Relaxed structures: amorphous Al59Zr17Ti16Sr8 oxide

A learned potential made each cell by melting and quenching, and DFT then relaxed it at 0 K.

A cell of the glass, with its volume free (Al22O60Sr3Ti6Zr6), relaxed in r2SCAN+rVV10:
97
Lattice="10.4655 0 0 0 10.4655 0 0 0 10.4655" pbc="T T T"
O 2.151 9.374 0.21
Al 4.181 5.144 0.534
Al 3.352 8.091 0.621
O 5.686 4.073 0.782
Al 2.429 0.52 0.854
Zr 5.819 10.075 0.876
O 4.155 0.725 1.099
O 0.736 3.13 1.109
O 5.001 8.358 1.167
O 7.243 1.868 1.319
Al 8.523 8.128 1.261
O 10.274 8.559 1.261
O 8.506 4.288 1.38
O 7.796 9.739 1.354
Al 10.186 4.404 1.853
Ti 6.862 3.626 2.025
O 0.31 5.979 2.212
O 3.855 5.575 2.251
O 2.54 7.868 2.272
Al 0.797 7.625 2.368
O 2.047 0.836 2.495
O 7.872 7.138 2.503
Zr 7.863 0.731 2.883
Al 1.113 2.318 2.86
O 5.862 0.098 2.973
O 9.972 0.877 3.18
O 5.336 2.717 3.195
O 2.747 3.217 3.159
Zr 4.118 1.134 3.256
Al 4.366 4.211 3.257
O 6.155 4.945 3.258
O 10.365 3.606 3.419
Al 3.515 6.926 3.411
Al 6.572 6.654 3.553
O 7.921 2.506 3.976
O 5.048 7.509 4.014
O 0.3 8.229 3.964
Al 10.102 9.912 4.278
O 8.344 9.714 4.401
Sr 9.641 5.888 4.529
O 3.485 9.994 4.575
O 1.18 2.014 4.784
Ti 9.597 2.467 4.836
O 3.893 4.608 4.915
O 2.464 6.784 4.924
Al 2.52 3.301 5.017
O 7.341 6.273 5.131
O 3.628 1.892 5.22
Al 2.278 0.682 5.491
O 0.883 9.925 5.561
Sr 6.252 3.405 5.725
Ti 1.362 8.063 5.795
Ti 4.49 8.983 5.784
O 9.368 0.946 5.919
O 6.403 8.868 5.947
O 9.517 3.807 5.99
Al 7.742 10.138 6.053
O 1.675 4.324 6.269
Al 3.193 5.453 6.346
Al 6.521 7.159 6.342
O 6.786 1.077 6.482
O 4.76 6.907 6.621
O 10.428 7.205 6.56
O 2.851 8.74 6.716
O 1.977 1.027 7.189
O 4.668 10.231 7.154
O 4.211 4.194 7.374
Al 0.194 3.989 7.463
O 8.64 9.47 7.507
Zr 10.433 0.502 7.672
O 2.667 6.366 7.83
O 7.139 6.913 7.906
Al 5.844 1.007 7.969
O 10.253 2.403 8.222
O 9.354 5.048 8.232
Zr 9.098 6.947 8.223
O 6.403 2.833 8.373
O 1.107 9.409 8.395
Zr 3.003 10.291 8.437
Ti 4.377 6.912 8.498
O 4.304 1.569 8.762
Ti 4.735 3.438 8.873
O 1.191 4.401 9.031
Al 8.147 9.644 9.234
O 6.617 0.034 9.335
Al 1.657 6.076 9.251
O 4.093 8.535 9.271
O 5.076 5.572 9.452
O 0.365 7.216 9.501
Sr 8.395 3.037 9.688
O 9.686 10.396 9.668
O 1.91 1.335 9.887
O 8.323 8.023 9.946
Al 0.431 8.992 10.037
Al 1.72 3.077 10.081
O 3.357 3.713 10.315
O 2.95 6.473 10.416

A cell of the glass, with its volume free (Al22O62Sr3Ti6Zr7), relaxed in r2SCAN+rVV10:
100
Lattice="10.6264 0 0 0 10.6264 0 0 0 10.6264" pbc="T T T"
O 8.967 9.175 0.149
O 2.079 0.739 0.303
O 5.96 5.562 0.344
Zr 4.269 7.387 0.335
Al 5.707 1.537 0.408
Al 8.191 2.758 0.6
O 4.758 3.193 0.677
Al 9.736 5.616 0.791
O 0.173 7.07 0.76
Zr 7.216 9.339 0.895
O 8.339 4.439 1.122
O 4.822 0.206 1.369
O 3.073 8.934 1.419
O 7.048 1.944 1.662
O 2.065 4.187 1.673
Al 6.966 5.294 1.808
O 10.614 10.541 1.819
Zr 0.953 8.614 1.907
Ti 4.119 4.173 2.08
O 3.882 6.039 2.12
O 5.555 8.285 2.225
Al 4.336 9.57 2.489
O 10.124 5.465 2.638
Sr 2.092 1.391 2.829
O 7.543 10.077 2.822
O 5.957 4.42 2.893
O 7.498 6.582 2.958
O 9.692 8.256 3.007
Al 0.912 4.48 3.051
Al 7.252 1.171 3.197
O 1.822 7.55 3.297
O 3.927 3.25 3.593
Al 3.037 6.439 3.643
Al 9.248 6.684 3.617
O 8.9 1.434 3.671
Al 6.094 7.437 3.707
O 0.456 2.991 3.767
Zr 9.685 10.141 3.807
O 1.043 9.87 3.936
O 3.799 10.034 3.994
O 6.134 1.814 4.331
Al 5.604 3.466 4.336
O 1.971 5.159 4.298
O 4.547 6.837 4.478
Al 9.798 2.444 4.813
O 2.456 1.046 5.242
Al 2.364 9.841 5.164
O 9.282 6.546 5.33
O 6.387 8.234 5.287
O 8.616 3.55 5.44
O 10.285 1.069 5.796
O 6.068 4.38 5.801
O 9.06 9.384 5.753
Al 1.788 4.671 6.01
Al 4.759 7.76 6
Sr 4.895 0.678 6.098
O 3.493 8.889 6.228
O 3.454 4.489 6.394
Al 7.574 8.799 6.509
O 0.909 3.292 6.709
Ti 1.59 1.454 6.764
O 1.099 6.063 6.802
O 1.239 9.974 6.763
Al 10.13 10.286 6.894
Ti 7.785 3.659 7.003
Ti 9.941 6.412 7.028
O 6.558 2.264 7.246
Ti 4.937 4.905 7.195
O 6.739 10.14 7.252
O 4.848 6.729 7.407
O 3.201 1.707 7.529
O 7.789 7.464 7.657
O 9.359 4.864 7.793
O 8.866 2.462 7.976
Sr 2.182 8.016 8.166
O 10.326 7.706 8.277
O 9.274 10.449 8.419
Zr 7.54 0.918 8.47
O 0.696 1.372 8.537
O 6.729 4.984 8.483
Zr 10.592 3.293 8.741
O 4.525 3.878 8.757
Al 3.458 2.482 9.049
Ti 7.197 6.704 9.168
O 2.049 3.425 9.499
O 3.857 8.928 9.724
O 4.441 1.186 9.751
Al 5.825 4.12 9.889
O 6.897 2.71 9.978
Al 10.04 7.975 9.997
O 2.912 6.166 10.178
O 8.674 6.591 10.23
O 6.261 7.946 10.222
O 0.864 9.09 10.18
O 6.864 0.227 10.318
Zr 0.17 0.334 10.344
O 0.129 4.714 10.317
O 9.645 2.14 10.52
Al 1.883 4.779 10.592
Al 3.555 10.448 10.597

A cell of the glass, with its volume free (Al22O60Sr3Ti6Zr6), relaxed in r2SCAN+rVV10:
97
Lattice="10.5682 0 0 0 10.5682 0 0 0 10.5682" pbc="T T T"
O 6.323 3.653 0.168
Ti 5.949 5.597 0.215
Ti 1.133 7.676 0.284
O 7.956 8.826 0.259
O 0.676 4.296 0.374
Al 2.349 5.08 0.544
Al 7.981 3.338 0.586
O 9.974 6.883 0.742
O 5.27 7.404 0.709
Zr 9.056 10.492 0.76
Al 8.296 7.221 0.866
O 2.585 8.727 0.92
O 2.295 2.235 0.973
Al 4.36 9.01 1.074
O 0.232 9.415 1.156
Sr 4.724 2.184 1.27
O 8.426 1.861 1.437
O 8.786 4.595 1.476
O 3.682 4.546 1.56
O 1.534 6.288 1.688
Ti 10.417 5.26 1.806
O 3.574 10.503 2.131
O 6.023 5.534 2.203
Ti 1.709 9.926 2.321
Al 5.88 7.352 2.43
O 5.567 9.104 2.487
Al 1.677 2.456 2.593
O 7.737 7.385 2.553
O 0.899 0.867 2.792
O 8.35 10.393 2.913
O 6.085 1.381 3.038
O 0.791 3.943 2.953
Al 4.437 5.237 2.959
Al 7.84 1.535 3.074
O 4.26 7.031 3.263
O 10.12 6.061 3.638
O 3.021 2.588 3.748
O 1.495 8.569 3.749
Zr 4.878 10.532 3.821
Al 8.636 6.896 3.996
Al 2.849 7.455 4.231
O 8.526 2.629 4.257
Al 0.821 5.037 4.363
O 4.978 4.661 4.527
O 2.487 5.71 4.542
Al 7.89 9.706 4.467
O 3.106 0.137 4.748
O 9.14 8.492 4.691
Al 0.28 8.575 5.103
O 7.554 6.363 5.196
O 6.189 9.349 5.177
Ti 3.252 1.855 5.381
O 7.81 0.542 5.519
O 5.111 1.44 5.543
Al 6.409 5.123 5.491
O 0.406 4.117 5.728
Al 3.733 5.218 5.836
O 3.426 8.09 5.765
Ti 8.284 2.403 6.011
O 0.61 7.192 6.116
O 7.208 3.868 6.405
O 0.591 9.681 6.429
Al 6.241 0.447 6.477
O 3.508 3.589 6.503
O 5.23 6.016 6.541
O 1.773 1.813 6.59
Zr 5.306 8.069 6.907
O 9.574 1.827 7.252
Zr 1.495 3.89 7.281
O 2.605 5.79 7.27
Zr 1.928 8.076 7.451
O 5.065 10.156 7.497
O 7.078 1.567 7.596
Zr 0.688 0.577 7.784
Sr 9.143 6.764 7.963
Sr 5.44 3.293 8.22
O 6.909 8.398 8.175
O 10.547 4.85 8.32
O 3.878 7.768 8.289
O 2.345 10.051 8.407
Al 8.47 1.402 8.741
Al 3.52 5.989 8.805
Al 3.998 10.476 8.858
O 1.018 2.458 8.953
O 0.604 7.938 9.021
O 5.138 5.51 9.184
O 3.892 1.603 9.32
O 9.895 0.391 9.414
O 2.923 4.19 9.463
O 8.793 2.982 9.621
Al 10.391 3.681 9.557
Al 6.714 9.407 9.642
O 7.456 0.447 9.889
Al 2.518 2.526 9.876
O 2.444 6.52 10.059
O 7.564 6.177 10.235
O 5.013 9.793 10.171

A cell of the glass, with its volume free (Al22O60Sr3Ti6Zr6), relaxed in r2SCAN+rVV10:
97
Lattice="10.4523 0 0 0 10.4523 0 0 0 10.4523" pbc="T T T"
O 2.522 9.217 0.015
Al 8.529 9.45 0.028
Al 3.724 0.071 0.109
Zr 2.895 3.302 0.256
O 4.748 7.411 0.301
O 9.067 0.703 0.384
O 9.122 3.562 0.438
O 7.477 7.838 0.359
O 3.224 5.447 0.766
Al 4.998 5.732 0.942
Al 0.996 8.862 0.906
Al 5.822 1.949 0.981
O 2.802 1.327 1.135
O 1.569 7.23 1.144
O 5.219 0.257 1.23
O 4.695 3.249 1.373
O 1.508 3.861 1.6
Al 10.125 3.573 1.871
Al 1.581 5.66 1.948
O 8.473 9.436 1.948
Al 9.624 0.357 2.104
O 0.117 1.889 2.127
O 10.21 5.447 2.099
Al 7.486 8.04 2.111
O 0.744 9.974 2.205
O 6.695 2.175 2.484
O 5.201 5.43 2.694
Zr 1.868 1.272 2.91
O 7.805 6.549 2.984
O 6.122 8.394 3.2
O 3.322 9.635 3.181
Ti 5.129 3.373 3.29
O 8.83 3.655 3.288
Zr 5.25 10.223 3.268
Al 9.066 5.418 3.467
O 2.248 6.032 3.585
O 4.253 1.775 3.669
O 9.19 0.8 3.853
Al 3.957 5.81 3.904
Ti 7.934 2.076 3.962
O 1.376 2.775 4.317
O 3.808 4.135 4.383
Al 6.741 6.989 4.441
O 6.599 0.639 4.629
O 1.356 8.133 4.734
O 1.536 0.378 4.836
O 10.024 5.848 4.843
O 6.266 3.081 4.863
Ti 2.579 9.353 4.874
O 4.958 6.771 4.992
Al 1.182 6.443 5.143
O 7.868 8.022 5.343
O 7.43 5.51 5.387
O 4.357 10.362 5.406
Al 2.395 3.582 5.515
Ti 0.112 1.499 5.629
Ti 5.164 1.619 5.645
O 8.749 2.333 5.71
O 2.155 5.276 6.211
O 3.669 2.576 6.346
Zr 8.867 6.727 6.539
Zr 7.665 3.842 6.601
Al 4.625 7.307 6.629
O 3.255 8.439 6.552
Sr 7.828 10.033 6.576
O 10.22 0.204 6.707
O 1.148 2.724 6.834
O 0.435 7 6.97
O 5.722 8.619 7.104
Al 4.383 9.825 7.237
O 5.699 0.873 7.3
O 8.809 5.012 7.624
O 2.915 0.338 7.674
O 6.099 3.587 7.662
Al 1.556 5.881 7.861
O 5.12 6.312 7.953
Ti 3.016 2.073 8.078
Sr 1.158 9.105 8.134
O 7.976 7.471 8.204
O 9.161 2.43 8.4
Al 0.301 3.144 8.395
Al 5.222 4.695 8.662
O 3.62 3.932 8.841
O 2.447 7.002 8.818
O 0.713 4.765 8.883
Al 5.96 0.66 9.063
Zr 6.178 7.919 9.133
O 4.783 9.669 9.168
O 7.311 9.887 9.179
O 1.612 2.269 9.312
O 4.259 1.573 9.581
O 6.795 1.942 10
Al 8.576 2.17 10.02
Sr 9.017 5.847 10.011
O 6.07 5.16 10.145
O 10.138 8.735 10.173
Al 2.976 7.298 10.439

A cell of the glass, with its volume free (Al22O62Sr3Ti6Zr7), relaxed in r2SCAN+rVV10:
100
Lattice="10.6204 0 0 0 10.6204 0 0 0 10.6204" pbc="T T T"
O 4.997 1.57 0.022
O 9.397 5.587 0.266
Ti 1.662 3.425 0.391
Al 9.306 3.775 0.459
O 5.012 7.54 0.641
O 2.493 1.766 0.663
O 3.534 4.058 0.924
O 9.175 8.419 0.988
Ti 2.723 8.697 1.111
O 7.196 6.022 1.314
Al 8.807 6.778 1.501
O 1.042 9.084 1.515
Al 6.932 10.051 1.548
O 8.401 0.364 1.795
Zr 4.302 2.211 1.759
O 3.013 6.848 1.813
O 8.901 2.942 1.974
O 0.771 3.608 1.984
O 6.217 3.201 2.129
Ti 9.821 9.727 2.214
O 5.977 0.676 2.397
Al 7.452 1.876 2.407
Al 6.571 4.868 2.452
O 6.682 8.543 2.451
Ti 4.893 7.47 2.552
O 3.894 9.057 2.589
Al 10.363 2.51 2.899
O 9.745 6.479 2.888
O 0.045 0.76 3.132
O 5.096 5.599 3.05
O 3.488 1.049 3.246
Sr 1.505 5.517 3.262
O 9.053 9.073 3.62
O 3.238 3.554 3.79
O 7.73 4.902 3.767
Zr 4.826 10.275 4.092
O 7.761 2.02 4.17
Al 7.334 8.511 4.179
Al 8.989 6.016 4.376
O 5.488 7.93 4.426
Al 4.337 4.742 4.477
O 10.613 2.759 4.668
Al 3.211 2.067 4.816
O 6.825 10.074 4.833
Al 0.244 0.974 4.9
Al 7.333 3.6 4.885
O 3.441 6.127 5.119
O 5.638 3.775 5.188
O 10.406 5.437 5.151
O 8.072 7.27 5.281
Al 7.794 0.761 5.428
O 4.739 1.216 5.353
O 3.616 9.247 5.414
O 1.898 0.955 5.503
O 9.472 0.366 5.81
Al 4.331 7.515 5.905
Al 10.295 3.88 6.105
O 8.459 3.992 6.116
O 0.78 9.287 6.244
O 3.475 3.028 6.435
Al 2.371 10.054 6.36
Sr 1.22 6.79 6.573
O 7.006 1.662 6.712
Al 5.21 2.394 6.662
O 5.725 6.627 6.923
O 1.069 4.46 7.037
O 3.264 7.677 7.347
Ti 9.907 9.699 7.264
Zr 7.726 7.371 7.392
O 7.853 9.505 7.442
O 9.925 2.683 7.52
O 5.928 3.713 7.734
Al 2.475 3.753 7.664
O 9.784 7.832 7.74
Al 5.161 5.264 7.949
Zr 7.932 3.167 8.027
O 4.923 1.217 8.079
O 2.742 10.235 8.057
O 8.059 5.456 8.2
O 3.493 4.961 8.459
O 10.563 0.118 8.565
Zr 6.609 0.196 8.594
Al 3.468 8.738 8.732
O 5.255 8.91 8.652
Al 0.18 1.877 8.781
O 1.95 2.436 8.804
O 7.985 1.431 9.106
Zr 3.433 1.023 9.529
O 7.499 7.465 9.518
O 5.564 5.637 9.668
O 2.59 7.65 9.941
Ti 7.408 5.578 9.952
Sr 0.149 7.421 9.977
O 7.821 3.768 10.107
Al 6.051 8.288 10.072
O 10.514 2.784 10.282
O 1.587 5.16 10.365
Zr 3.543 5.824 10.532
O 3.431 9.852 10.468
O 6.683 9.859 10.494

A cell of the glass, with its volume free (Al22O60Sr3Ti6Zr6), relaxed in r2SCAN+rVV10:
97
Lattice="10.4568 0 0 0 10.4568 0 0 0 10.4568" pbc="T T T"
O 4.053 7.912 0.051
Al 8.651 9.315 0.15
Al 1.914 4.941 0.15
Al 7.527 6.966 0.15
O 6.955 8.784 0.154
Sr 3.358 1.87 0.26
O 1.266 7.928 0.483
O 1.464 3.32 0.581
O 5.311 3.432 0.745
Ti 5.272 9.15 0.768
O 5.86 5.993 0.986
O 2.43 10.215 1.035
O 3.053 5.935 1.202
O 5.298 0.427 1.309
Zr 7.092 4.199 1.438
O 9.771 1.947 1.508
O 0.662 5.514 1.714
Al 0.275 3.664 1.776
O 8.293 7.092 1.833
O 8.753 9.753 1.852
Al 1.75 7.131 2.034
O 9.093 4.39 2.388
Ti 4.527 5.472 2.392
O 5.643 8.411 2.472
Al 9.711 0.523 2.59
O 3.338 1.59 2.718
Al 9.61 6.176 2.672
O 2.847 8.374 2.849
Ti 2.497 10.208 2.811
O 7.261 2.505 2.854
Zr 5.63 1.168 3.219
O 6.123 4.793 3.209
O 0.706 10.215 3.176
O 0.752 2.977 3.322
O 3.527 4.203 3.251
O 0.485 7.211 3.395
Zr 7.624 8.404 3.475
O 4.135 6.552 3.809
O 6.955 10.348 3.914
Ti 2.384 2.614 3.956
Zr 8.956 3.081 4.014
Al 4.531 8.31 3.967
O 4.097 10.094 4.12
O 8.552 6.492 4.226
O 9.425 1.157 4.273
O 5.237 2.354 4.807
Al 5.957 3.96 4.805
O 9.29 9.05 4.841
O 1.938 1.025 4.938
Al 3.465 5.271 4.875
O 6.161 8.015 4.926
Al 0.173 7.858 5.022
Al 0.278 0.087 5.147
O 10.073 4.346 5.162
O 2.367 3.885 5.311
O 7.638 3.861 5.344
O 1.394 9.089 5.61
Al 3.048 10.122 5.657
O 4.889 4.904 5.807
O 2.272 6.254 5.813
Ti 8.703 5.585 5.868
O 3.832 8.452 5.986
Sr 7.76 0.248 6.143
Al 1.028 4.958 6.052
O 10.301 6.574 6.245
O 10.101 0.553 6.778
O 7.266 6.286 6.774
Zr 5.732 7.658 6.933
O 3.634 0.626 6.957
Al 2.65 7.516 6.988
Sr 3.684 3.252 7.319
O 1.219 4.033 7.49
O 6.094 9.551 7.5
O 8.892 4.717 7.761
O 4.087 6.873 7.881
Al 4.847 0.202 8.098
Al 0.035 0.796 8.43
O 1.639 7.93 8.415
Al 7.399 5.38 8.467
Al 10.353 4.159 8.552
O 5.318 1.766 8.68
O 5.918 4.411 8.651
O 6.494 6.892 9.014
O 1.482 0.125 9.104
O 10.095 2.464 9.064
O 3.255 4.59 9.464
Al 0.376 7.258 9.542
O 4.1 10.025 9.53
O 9.154 0.23 9.626
Al 6.043 2.967 9.625
O 0.532 5.51 9.566
Zr 4.587 6.055 9.72
O 9.177 7.823 9.808
Ti 2.434 9.235 9.882
O 8.004 5.255 10.266
Al 9.07 1.85 10.356
O 7.577 2.651 10.383
